Relaxed structures: P6/mmm YSi2(11-20) on I-42d CuAlTe2(110)

5 cells of YSi2(11-20) on 3 of CuAlTe2(110), with [1-100] along [1-11]; the film is strained by +4.8% and +4.0% in the plane and −5.3% along its normal. The learned potential PET-MAD placed the film on the substrate, for up to three pairs of terminations. DFT then relaxed up to 6 Å on each side of the interface, with the rest of the substrate held and the rest of the film rigid, and the same atoms of each slab alone.

The interface (27 Al, 27 Cu, 60 Si, 54 Te and 30 Y atoms), relaxed in r2SCAN+rVV10:
198
Lattice="7.3394 0 0 0.1212 20.8014 0 0 0 43.2" pbc="T T F"
Te 7.248 2.566 6.831
Te 4.842 9.5 6.831
Te 2.436 16.433 6.831
Te 2.344 6.087 7.172
Te 7.277 13.021 7.172
Te 4.871 19.955 7.172
Cu 6.935 0.307 7.872
Cu 4.529 7.241 7.872
Cu 2.123 14.175 7.872
Al 1.873 3.648 7.964
Al 6.806 10.582 7.964
Al 4.4 17.515 7.964
Cu 6.497 3.397 9.124
Cu 4.091 10.33 9.124
Cu 1.685 17.264 9.124
Al 3.651 0.074 9.336
Te 6.152 5.999 9.345
Al 1.245 7.007 9.336
Te 3.746 12.933 9.345
Al 6.178 13.941 9.336
Te 1.34 19.867 9.345
Te 3.84 2.682 9.361
Te 1.434 9.616 9.361
Te 6.367 16.549 9.361
Te 0.058 2.599 11.424
Cu 2.492 3.472 11.406
Te 4.991 9.533 11.424
Cu 0.086 10.406 11.406
Te 2.585 16.466 11.424
Cu 5.019 17.339 11.406
Te 2.444 6.05 11.495
Al 4.923 6.899 11.467
Te 7.377 12.984 11.495
Al 2.517 13.833 11.467
Te 4.971 19.918 11.495
Al 7.45 20.767 11.467
Te 3.663 2.569 13.545
Te 1.257 9.503 13.545
Te 6.19 16.437 13.545
Cu 3.67 0 13.583
Al 6.136 3.467 13.583
Te 6.173 6.098 13.621
Cu 1.264 6.934 13.583
Al 3.73 10.401 13.583
Te 3.767 13.032 13.621
Cu 6.197 13.868 13.583
Al 1.324 17.334 13.583
Te 1.361 19.966 13.621
Cu 0 0 15.711
Te 7.333 2.569 15.748
Al 2.467 3.467 15.711
Te 2.504 6.098 15.673
Cu 4.933 6.934 15.711
Te 4.926 9.503 15.748
Al 0.061 10.401 15.711
Te 0.098 13.032 15.673
Cu 2.527 13.868 15.711
Te 2.52 16.437 15.748
Al 4.994 17.334 15.711
Te 5.031 19.966 15.673
Al 3.67 0 17.838
Cu 6.136 3.467 17.838
Te 6.13 6.036 17.8
Al 1.264 6.934 17.838
Cu 3.73 10.401 17.838
Te 3.724 12.97 17.8
Al 6.197 13.868 17.838
Cu 1.324 17.334 17.838
Te 1.317 19.904 17.8
Te 3.707 2.631 17.876
Te 1.301 9.565 17.876
Te 6.234 16.499 17.876
Te 7.281 2.583 19.899
Cu 2.363 3.445 19.924
Te 4.941 9.589 19.909
Te 0.095 12.91 19.938
Te 2.655 16.506 19.86
Te 2.479 6.016 20.004
Al 4.938 6.976 19.966
Cu 0.065 10.327 20.009
Al 2.552 13.883 19.989
Cu 5.093 17.314 20.032
Te 5.01 19.881 19.963
Al 0.162 20.747 20.024
Al 5.756 3.536 21.812
Cu 3.615 0.117 21.898
Cu 6.183 13.835 21.936
Al 3.569 10.38 22.002
Al 1.448 17.418 21.988
Te 6.205 6.118 22.123
Te 1.161 9.385 22.144
Te 6.379 16.389 22.066
Te 3.299 2.619 22.166
Cu 1.386 6.829 22.176
Te 3.782 12.998 22.169
Te 1.375 20.003 22.243
Te 0.199 12.941 23.875
Te 2.939 16.282 23.867
Te 5.19 20.091 23.884
Te 6.666 2.815 24.096
Te 4.809 9.677 24.161
Al 5.279 17.555 24.161
Te 2.854 6.028 24.256
Al 7.346 10.386 24.347
Cu 2.622 13.714 24.452
Cu 5.404 5.29 24.576
Al 1.935 3.049 24.714
Cu 7.346 19.79 25.795
Si 6.521 13.696 26.327
Si 1.712 1.031 26.376
Si 1.678 5.092 26.429
Si 1.493 17.936 26.375
Si 6.694 5.598 26.459
Si 2.044 9.489 26.52
Si 6.449 17.615 26.47
Y 4.364 7.523 26.591
Si 7.056 9.328 26.561
Y 4.131 11.649 26.636
Si 1.758 13.581 26.569
Si 6.598 1.116 26.667
Y 4.493 3.204 26.652
Y 4.122 15.623 26.683
Y 4.259 19.933 26.728
Si 3.117 5.353 28.33
Si 2.811 17.789 28.32
Si 2.913 1.22 28.405
Si 5.522 9.615 28.36
Y 0.454 15.698 28.396
Y 0.5 3.174 28.535
Si 5.55 5.349 28.484
Y 0.695 7.42 28.532
Y 0.607 11.591 28.494
Si 5.446 13.601 28.466
Si 3.02 13.684 28.547
Si 5.251 17.786 28.533
Si 5.334 1.145 28.603
Si 3.133 9.544 28.586
Y 0.518 19.9 28.644
Si 1.715 1.177 30.445
Y 4.227 3.278 30.445
Si 1.856 5.3 30.352
Si 6.657 9.493 30.42
Si 6.683 13.654 30.447
Si 1.804 17.77 30.45
Si 6.752 17.78 30.422
Si 6.678 1.168 30.504
Si 6.791 5.357 30.472
Y 4.263 7.418 30.45
Si 1.693 9.495 30.475
Y 4.266 11.594 30.491
Si 1.729 13.63 30.48
Y 4.222 15.733 30.499
Y 4.21 19.893 30.477
Si 2.995 1.186 32.388
Si 5.364 1.162 32.391
Y 0.521 3.254 32.39
Si 3.019 5.346 32.388
Si 5.388 5.322 32.391
Y 0.545 7.414 32.39
Si 3.044 9.506 32.388
Si 5.412 9.482 32.391
Y 0.569 11.575 32.39
Si 5.436 13.642 32.391
Si 3.068 13.667 32.388
Y 0.594 15.735 32.39
Si 3.092 17.827 32.388
Si 5.461 17.803 32.391
Y 0.618 19.895 32.39
Si 1.752 1.168 34.348
Si 6.616 1.182 34.348
Si 1.776 5.329 34.348
Si 6.64 5.342 34.348
Si 1.8 9.489 34.348
Si 6.664 9.503 34.348
Si 1.824 13.649 34.348
Si 6.689 13.663 34.348
Si 1.849 17.81 34.348
Si 6.713 17.823 34.348
Y 4.19 3.25 34.444
Y 4.214 7.411 34.444
Y 4.238 11.571 34.444
Y 4.262 15.731 34.444
Y 4.287 19.892 34.444
Y 0.518 3.256 36.108
Y 0.543 7.417 36.108
Y 0.567 11.577 36.108
Y 0.591 15.737 36.108
Y 0.616 19.897 36.108
Si 2.885 1.17 36.398
Si 5.473 1.173 36.394
Si 2.909 5.331 36.398
Si 5.497 5.333 36.394
Si 2.933 9.491 36.398
Si 5.521 9.493 36.394
Si 2.957 13.651 36.398
Si 5.546 13.653 36.394
Si 2.981 17.811 36.398
Si 5.57 17.814 36.394

The strained slab of P6/mmm YSi2(11-20) alone (60 Si and 30 Y atoms), relaxed in r2SCAN+rVV10:
90
Lattice="7.3394 0 0 0.1212 20.8014 0 0 0 23.04" pbc="T T F"
Si 1.749 1.173 6.534
Si 6.562 1.183 6.535
Si 1.773 5.334 6.534
Si 6.587 5.343 6.534
Si 1.797 9.494 6.534
Si 6.611 9.503 6.534
Si 1.822 13.654 6.534
Si 6.635 13.663 6.534
Si 1.846 17.814 6.534
Si 6.66 17.824 6.534
Y 4.164 3.258 6.789
Y 4.189 7.419 6.789
Y 4.213 11.579 6.789
Y 4.237 15.739 6.789
Y 4.261 19.899 6.789
Y 0.495 3.258 8.514
Y 0.52 7.418 8.514
Y 0.544 11.578 8.514
Y 0.569 15.739 8.514
Y 0.593 19.899 8.514
Si 2.933 1.181 8.563
Si 5.374 1.175 8.559
Si 2.957 5.341 8.563
Si 5.398 5.336 8.559
Si 2.981 9.501 8.563
Si 5.423 9.496 8.559
Si 3.006 13.661 8.563
Si 5.447 13.656 8.559
Si 3.03 17.821 8.563
Si 5.471 17.816 8.559
Si 1.673 1.172 10.54
Si 6.623 1.184 10.541
Si 1.698 5.332 10.54
Si 6.648 5.344 10.541
Si 1.722 9.493 10.54
Si 6.672 9.504 10.541
Si 1.746 13.653 10.54
Si 6.696 13.664 10.541
Si 1.77 17.813 10.54
Si 6.72 17.825 10.541
Y 4.164 3.258 10.556
Y 4.188 7.418 10.556
Y 4.213 11.578 10.556
Y 4.236 15.739 10.556
Y 4.261 19.899 10.556
Si 2.967 1.19 12.478
Si 5.335 1.165 12.482
Y 0.492 3.258 12.481
Si 2.991 5.35 12.478
Si 5.36 5.326 12.482
Y 0.516 7.418 12.481
Si 3.015 9.51 12.478
Si 5.384 9.486 12.482
Y 0.541 11.578 12.481
Si 5.408 13.646 12.482
Si 3.039 13.67 12.478
Y 0.565 15.739 12.481
Si 3.063 17.831 12.478
Si 5.432 17.806 12.482
Y 0.589 19.899 12.481
Si 1.723 1.172 14.438
Si 6.588 1.186 14.439
Si 1.747 5.332 14.438
Si 6.612 5.346 14.439
Si 1.772 9.493 14.438
Si 6.636 9.506 14.439
Si 1.796 13.653 14.438
Si 6.66 13.667 14.439
Si 1.82 17.813 14.438
Si 6.684 17.827 14.439
Y 4.161 3.254 14.535
Y 4.185 7.415 14.535
Y 4.21 11.575 14.535
Y 4.234 15.735 14.535
Y 4.258 19.895 14.535
Y 0.49 3.26 16.198
Y 0.514 7.42 16.198
Y 0.539 11.581 16.198
Y 0.563 15.741 16.198
Y 0.587 19.901 16.198
Si 2.856 1.174 16.488
Si 5.444 1.176 16.485
Si 2.88 5.334 16.488
Si 5.469 5.337 16.485
Si 2.905 9.495 16.488
Si 5.493 9.497 16.485
Si 2.929 13.655 16.488
Si 5.517 13.657 16.485
Si 2.953 17.815 16.488
Si 5.541 17.817 16.485
